Relaxed point defects in TcRhAl2 (Fm-3m)

Each is one defect in a periodic cell, named by the atoms that it adds and removes. Nearby atoms may have rearranged, and its site needn't be the most stable one. Unless it was free, the lattice is the bulk crystal's, which may come from another functional.

One Al vacancy (Al31Rh16Tc16), relaxed in r2SCAN:
63
Lattice="-6.0061 6.0061 -6.0061 6.0061 6.0061 -6.0061 6.0061 -6.0061 -6.0061" pbc="T T T"
Al 4.539 4.539 -16.499
Rh 2.994 2.994 -14.976
Tc 5.963 2.963 -14.972
Tc 2.963 5.963 -14.972
Rh 5.917 5.917 -14.926
Al 4.47 1.484 -13.479
Al 1.484 4.47 -13.479
Al 4.421 4.421 -13.43
Rh 9.049 0.009 -12.003
Rh 5.967 2.994 -12.003
Rh 2.994 5.967 -12.003
Tc 5.963 5.963 -11.972
Rh 0.009 9.049 -12.003
Tc 0.511 0.511 -11.501
Tc 2.492 2.492 -11.501
Al 4.47 -1.467 -10.528
Al 4.678 1.502 -10.511
Al 7.508 1.502 -10.511
Al 10.338 1.502 -10.511
Al -1.467 4.47 -10.528
Al 4.47 4.47 -10.493
Al 1.502 4.678 -10.511
Al 1.502 7.508 -10.511
Al 1.502 10.338 -10.511
Tc 2.492 0.511 -9.52
Tc 0.511 2.492 -9.52
Rh 2.994 -2.963 -9.018
Tc 5.963 -2.96 -9.049
Rh 5.967 0.009 -9.018
Rh -2.963 2.994 -9.018
Tc 6.046 3.046 -8.966
Tc -2.96 5.963 -9.049
Rh 0.009 5.967 -9.018
Tc 3.046 6.046 -8.966
Rh 3.092 3.092 -8.92
Al 4.421 -1.418 -7.591
Al -1.418 4.421 -7.591
Al 4.539 -4.487 -7.473
Al 1.484 -1.467 -7.542
Al -1.467 1.484 -7.542
Al 4.47 1.519 -7.542
Al 7.508 1.502 -7.508
Al -4.487 4.539 -7.473
Al 1.519 4.47 -7.542
Al 1.502 7.508 -7.508
Al 4.588 4.588 -7.424
Al 1.502 1.502 -7.335
Rh 5.917 -2.914 -6.095
Rh -2.914 5.917 -6.095
Tc 2.963 -2.96 -6.049
Rh 2.994 0.009 -6.046
Tc 5.963 0.04 -6.049
Tc -2.96 2.963 -6.049
Rh 0.009 2.994 -6.046
Tc 3.046 3.046 -5.966
Tc 0.04 5.963 -6.049
Al 1.502 -1.502 -4.505
Al -1.502 1.502 -4.505
Al 1.502 1.502 -4.505
Al 4.505 1.502 -4.505
Al 1.502 4.505 -4.505
Rh 0.009 0.009 -2.963
Al 1.502 1.502 -1.675
